Relaxed structures from a DFT study of these cases:
- the reaction Al* + CO(g) → Al(CO)* at a top Al atom (originally bonded to 2 O and 2 F) on amorphous Al2O3 with 7.2 F per nm²
- the reaction Al(CO)* + 3 F* → Al vacancy + AlF3(CO)(g) at a top Al atom (originally bonded to 2 O and 2 F) on amorphous Al2O3 with 7.2 F per nm²
- the reaction Al* + 3 F* → Al vacancy + AlF3(g) at a top Al atom (originally bonded to 2 O and 2 F) on amorphous Al2O3 with 7.2 F per nm²
- the reaction Al* + 3 F* + CO(g) → Al vacancy + AlF3(CO)(g) at a top Al atom (originally bonded to 2 O and 2 F) on amorphous Al2O3 with 7.2 F per nm²
- a top Al atom (originally bonded to 2 O and 2 F) carrying 1 CO on amorphous Al2O3 with 7.2 F per nm²

They can include metastable forms and reference structures, such as a clean host or a free molecule. Learned potentials proposed many of the starting structures, and made any amorphous part.

A slab (Al36CF8H6O54), relaxed in r2SCAN+rVV10 with the first 52 atoms held:
105
Lattice="10.3634 0 0 -0.0736 10.699 0 0 0 30" pbc="T T F"
H 0.559 4.656 6
H 9.607 0.713 6.199
H 5.632 10.403 6.731
O 0.467 5.129 6.829
O 9.748 10.666 6.761
H 9.216 6.821 7.071
O 5.081 10.394 7.52
H 5.85 3.325 7.611
H 1.074 0.032 7.696
O 8.667 6.339 7.703
O 9.895 2.857 7.856
O 7.309 9.059 7.923
O 7.394 1.112 8.008
O 5.21 2.731 8.013
O 2.407 3.369 8.13
Al 9.449 4.684 8.081
Al 1.776 5.05 8.104
O 2.843 6.349 8.106
Al 8.641 10.293 8.097
O 1.708 0.529 8.281
Al 1.059 2.227 8.485
Al 5.694 1.061 8.626
O 7.882 4.029 8.639
O 9.609 8.793 8.656
Al 8.473 2.212 8.85
Al 5.698 9.097 8.78
Al 8.071 7.672 8.858
O 3.776 9.044 9.201
Al 3.864 3.176 9.336
O 0.419 4.942 9.326
O 9.387 0.712 9.424
Al 3.141 7.388 9.432
O 4.031 1.361 9.509
O 6.329 7.542 9.528
Al 2.936 10.63 9.5
O 5.972 10.427 9.972
Al 6.879 4.149 10.114
O 0.801 2.328 10.245
O 5.134 4.168 10.174
Al 10.305 8.272 10.16
O 1.593 7.613 10.329
O 9.011 7.104 10.36
O 7.605 2.534 10.503
O 2.728 4.054 10.619
Al 0.226 0.58 10.739
O 4.096 6.629 10.674
Al 0.954 4.024 10.781
O 1.936 10.629 10.955
O 7.274 5.504 11.122
Al 5.875 6.843 11.183
O 9.971 9.604 11.252
Al 4.009 4.947 11.604
Al 8.883 5.873 11.68
Al 5.987 10.203 11.754
O 10.03 4.475 11.887
Al 8.19 1.906 12.044
Al 1.942 7.319 12.034
O 9.867 1.309 12.23
O 6.306 8.438 12.181
O 2.362 5.732 12.438
O 7.302 0.487 12.633
O 5.295 5.86 12.563
Al 2.589 10.432 12.624
O 4.438 10.549 12.701
O 0.31 7.577 12.819
O 2.848 8.517 12.937
Al 10.041 9.234 12.944
O 2.36 1.528 13.207
O 7.947 3.234 13.16
O 3.798 3.961 13.214
O 8.798 5.961 13.46
O 1.006 10.212 13.509
Al 0.612 1.267 13.665
Al 9.56 4.214 13.761
Al 6.915 8.387 13.876
O 8.554 9.115 13.876
Al 3.59 2.452 14.099
Al 2.475 4.954 14.059
O 5.318 1.938 14.209
Al 5.267 5.765 14.274
Al 4.956 0.157 14.44
O 0.014 2.714 14.442
O 0.749 5.202 14.415
Al 10.234 6.698 14.359
Al 6.76 2.958 14.475
Al 7.971 0.071 14.591
Al 2.974 7.902 14.59
O 6.318 9.897 14.717
O 3.596 6.267 14.787
O 6.526 6.966 14.78
F 9.72 0.423 14.87
O 6.183 4.507 15.065
F 1.329 7.731 15.184
F 3.564 0.821 15.292
O 7.722 1.713 15.345
F 2.703 3.498 15.255
F 3.937 9.13 15.252
O 8.712 4.258 15.473
Al 7.604 5.671 15.674
F 9.157 6.927 15.716
Al 9.24 2.608 15.833
C 8.215 9.909 16.771
F 9.814 2.067 17.277
F 7.243 5.924 17.273
O 8.324 9.529 17.817

A slab (Al36CF8H6O54), relaxed in r2SCAN+rVV10 with the first 52 atoms held:
105
Lattice="10.3634 0 0 -0.0736 10.699 0 0 0 30" pbc="T T F"
H 0.559 4.656 6
H 9.607 0.713 6.199
H 5.632 10.403 6.731
O 0.467 5.129 6.829
O 9.748 10.666 6.761
H 9.216 6.821 7.071
O 5.081 10.394 7.52
H 5.85 3.325 7.611
H 1.074 0.032 7.696
O 8.667 6.339 7.703
O 9.895 2.857 7.856
O 7.309 9.059 7.923
O 7.394 1.112 8.008
O 5.21 2.731 8.013
O 2.407 3.369 8.13
Al 9.449 4.684 8.081
Al 1.776 5.05 8.104
O 2.843 6.349 8.106
Al 8.641 10.293 8.097
O 1.708 0.529 8.281
Al 1.059 2.227 8.485
Al 5.694 1.061 8.626
O 7.882 4.029 8.639
O 9.609 8.793 8.656
Al 8.473 2.212 8.85
Al 5.698 9.097 8.78
Al 8.071 7.672 8.858
O 3.776 9.044 9.201
Al 3.864 3.176 9.336
O 0.419 4.942 9.326
O 9.387 0.712 9.424
Al 3.141 7.388 9.432
O 4.031 1.361 9.509
O 6.329 7.542 9.528
Al 2.936 10.63 9.5
O 5.972 10.427 9.972
Al 6.879 4.149 10.114
O 0.801 2.328 10.245
O 5.134 4.168 10.174
Al 10.305 8.272 10.16
O 1.593 7.613 10.329
O 9.011 7.104 10.36
O 7.605 2.534 10.503
O 2.728 4.054 10.619
Al 0.226 0.58 10.739
O 4.096 6.629 10.674
Al 0.954 4.024 10.781
O 1.936 10.629 10.955
O 7.274 5.504 11.122
Al 5.875 6.843 11.183
O 9.971 9.604 11.252
Al 4.009 4.947 11.604
Al 8.884 5.87 11.68
Al 5.944 10.149 11.663
O 10.041 4.48 11.886
Al 8.108 1.879 12.073
Al 1.961 7.379 12.062
O 6.345 8.451 12.183
O 9.802 1.262 12.261
O 2.344 5.78 12.437
O 7.018 0.574 12.587
O 5.294 5.875 12.576
O 4.458 10.591 12.575
Al 2.618 10.458 12.676
O 0.304 7.615 12.826
O 2.85 8.563 13.038
Al 10.04 9.276 12.957
O 2.376 1.552 13.204
O 8.018 3.242 13.164
O 3.726 3.958 13.15
O 8.811 5.955 13.465
O 0.977 10.262 13.547
Al 0.647 1.303 13.639
Al 9.576 4.192 13.74
Al 6.935 8.508 13.887
Al 5.462 0.515 14.001
Al 2.484 4.954 14.036
O 8.602 9.225 13.984
O 5.479 2.264 14.078
Al 3.663 2.469 14.074
Al 5.281 5.876 14.294
Al 10.263 6.683 14.341
O 0.742 5.157 14.411
O 0.015 2.682 14.471
Al 6.946 3.141 14.586
Al 2.95 7.906 14.707
O 3.583 6.254 14.782
O 6.559 7.075 14.774
O 6.391 9.991 14.789
F 3.939 0.77 14.973
O 6.201 4.647 15.115
Al 8.061 10.66 15.102
F 1.266 7.67 15.196
F 9.834 0.387 15.329
F 2.767 3.472 15.255
O 7.775 1.699 15.429
O 8.62 4.195 15.446
Al 7.624 5.751 15.674
F 9.177 6.904 15.708
F 3.775 8.931 15.686
Al 9.306 2.594 15.895
C 8.104 9.691 17.043
F 7.332 6.027 17.286
F 9.838 2.287 17.418
O 8.11 9.193 18.04

A slab (Al36CF8H6O54), relaxed in r2SCAN+rVV10 with the first 52 atoms held:
105
Lattice="10.3634 0 0 -0.0736 10.699 0 0 0 30" pbc="T T F"
H 0.559 4.656 6
H 9.607 0.713 6.199
H 5.632 10.403 6.731
O 0.467 5.129 6.829
O 9.748 10.666 6.761
H 9.216 6.821 7.071
O 5.081 10.394 7.52
H 5.85 3.325 7.611
H 1.074 0.032 7.696
O 8.667 6.339 7.703
O 9.895 2.857 7.856
O 7.309 9.059 7.923
O 7.394 1.112 8.008
O 5.21 2.731 8.013
O 2.407 3.369 8.13
Al 9.449 4.684 8.081
Al 1.776 5.05 8.104
O 2.843 6.349 8.106
Al 8.641 10.293 8.097
O 1.708 0.529 8.281
Al 1.059 2.227 8.485
Al 5.694 1.061 8.626
O 7.882 4.029 8.639
O 9.609 8.793 8.656
Al 8.473 2.212 8.85
Al 5.698 9.097 8.78
Al 8.071 7.672 8.858
O 3.776 9.044 9.201
Al 3.864 3.176 9.336
O 0.419 4.942 9.326
O 9.387 0.712 9.424
Al 3.141 7.388 9.432
O 4.031 1.361 9.509
O 6.329 7.542 9.528
Al 2.936 10.63 9.5
O 5.972 10.427 9.972
Al 6.879 4.149 10.114
O 0.801 2.328 10.245
O 5.134 4.168 10.174
Al 10.305 8.272 10.16
O 1.593 7.613 10.329
O 9.011 7.104 10.36
O 7.605 2.534 10.503
O 2.728 4.054 10.619
Al 0.226 0.58 10.739
O 4.096 6.629 10.674
Al 0.954 4.024 10.781
O 1.936 10.629 10.955
O 7.274 5.504 11.122
Al 5.875 6.843 11.183
O 9.971 9.604 11.252
Al 4.009 4.947 11.604
Al 8.883 5.874 11.68
Al 5.987 10.203 11.755
O 10.03 4.475 11.887
Al 8.19 1.907 12.044
Al 1.942 7.318 12.034
O 9.866 1.31 12.229
O 6.306 8.438 12.181
O 2.362 5.731 12.438
O 7.303 0.487 12.634
O 5.295 5.86 12.563
Al 2.589 10.432 12.623
O 4.437 10.549 12.701
O 0.31 7.577 12.819
O 2.848 8.517 12.936
Al 10.042 9.234 12.944
O 2.36 1.529 13.205
O 7.945 3.234 13.16
O 3.8 3.962 13.216
O 8.798 5.961 13.459
O 1.007 10.212 13.508
Al 0.612 1.267 13.664
Al 9.56 4.214 13.761
Al 6.915 8.385 13.877
O 8.554 9.114 13.875
Al 3.59 2.452 14.1
Al 2.474 4.954 14.06
O 5.317 1.935 14.21
Al 5.266 5.762 14.273
Al 4.952 0.153 14.442
O 0.014 2.715 14.44
O 0.749 5.204 14.417
Al 10.232 6.699 14.36
Al 6.758 2.956 14.476
Al 7.968 0.073 14.584
Al 2.973 7.902 14.588
O 6.318 9.896 14.716
O 3.595 6.268 14.787
O 6.525 6.964 14.78
F 9.718 0.423 14.864
O 6.181 4.505 15.066
F 1.329 7.735 15.185
F 3.937 9.133 15.247
F 3.561 0.821 15.293
O 7.722 1.712 15.344
F 2.701 3.498 15.255
O 8.712 4.258 15.473
Al 7.603 5.669 15.675
F 9.155 6.927 15.716
Al 9.239 2.607 15.831
C 8.243 9.896 16.772
F 9.817 2.064 17.273
F 7.241 5.921 17.274
O 8.397 9.504 17.809

A slab (Al36CF8H6O54), relaxed in r2SCAN+rVV10 with the first 52 atoms held:
105
Lattice="10.3634 0 0 -0.0736 10.699 0 0 0 30" pbc="T T F"
H 0.559 4.656 6
H 9.607 0.713 6.199
H 5.632 10.403 6.731
O 0.467 5.129 6.829
O 9.748 10.666 6.761
H 9.216 6.821 7.071
O 5.081 10.394 7.52
H 5.85 3.325 7.611
H 1.074 0.032 7.696
O 8.667 6.339 7.703
O 9.895 2.857 7.856
O 7.309 9.059 7.923
O 7.394 1.112 8.008
O 5.21 2.731 8.013
O 2.407 3.369 8.13
Al 9.449 4.684 8.081
Al 1.776 5.05 8.104
O 2.843 6.349 8.106
Al 8.641 10.293 8.097
O 1.708 0.529 8.281
Al 1.059 2.227 8.485
Al 5.694 1.061 8.626
O 7.882 4.029 8.639
O 9.609 8.793 8.656
Al 8.473 2.212 8.85
Al 5.698 9.097 8.78
Al 8.071 7.672 8.858
O 3.776 9.044 9.201
Al 3.864 3.176 9.336
O 0.419 4.942 9.326
O 9.387 0.712 9.424
Al 3.141 7.388 9.432
O 4.031 1.361 9.509
O 6.329 7.542 9.528
Al 2.936 10.63 9.5
O 5.972 10.427 9.972
Al 6.879 4.149 10.114
O 0.801 2.328 10.245
O 5.134 4.168 10.174
Al 10.305 8.272 10.16
O 1.593 7.613 10.329
O 9.011 7.104 10.36
O 7.605 2.534 10.503
O 2.728 4.054 10.619
Al 0.226 0.58 10.739
O 4.096 6.629 10.674
Al 0.954 4.024 10.781
O 1.936 10.629 10.955
O 7.274 5.504 11.122
Al 5.875 6.843 11.183
O 9.971 9.604 11.252
Al 4.009 4.947 11.604
Al 8.89 5.877 11.681
Al 5.92 10.102 11.65
O 10.041 4.484 11.912
Al 1.975 7.352 12.04
Al 8.088 1.847 12.072
O 9.805 1.295 12.224
O 6.352 8.449 12.218
O 2.357 5.761 12.421
O 6.988 0.543 12.549
O 5.284 5.885 12.581
O 4.452 10.562 12.579
O 0.316 7.515 12.721
Al 2.612 10.448 12.686
Al 10.042 9.198 12.947
O 2.786 8.571 13.051
O 2.37 1.539 13.187
O 8.021 3.192 13.183
O 3.7 3.973 13.163
O 8.703 5.905 13.496
Al 0.643 1.312 13.574
O 0.901 10.271 13.602
Al 9.604 4.1 13.779
Al 5.562 0.553 13.922
O 5.474 2.307 13.941
Al 7.041 8.591 13.937
Al 2.43 4.956 14.028
O 8.776 8.662 13.964
Al 3.663 2.462 14.056
Al 5.197 5.957 14.291
Al 10.161 6.778 14.314
O 0.672 5.192 14.378
O 10.298 2.533 14.56
Al 6.889 3.162 14.576
Al 2.853 7.94 14.729
O 3.506 6.289 14.793
O 6.522 7.126 14.774
O 6.478 10.066 14.838
F 4.016 0.812 14.944
O 6.2 4.726 15.039
Al 7.722 5.742 15.078
F 2.711 3.461 15.226
F 1.15 7.71 15.179
O 8.603 4.185 15.39
O 7.491 1.909 15.671
F 3.665 8.957 15.72
F 9.087 6.717 15.786
F 9.273 0.377 16.011
Al 9.178 2.516 15.985
Al 7.527 0.173 16.152
C 7.929 8.862 17.181
F 9.786 2.627 17.506
F 6.777 0.187 17.639
O 7.984 8.123 18.023
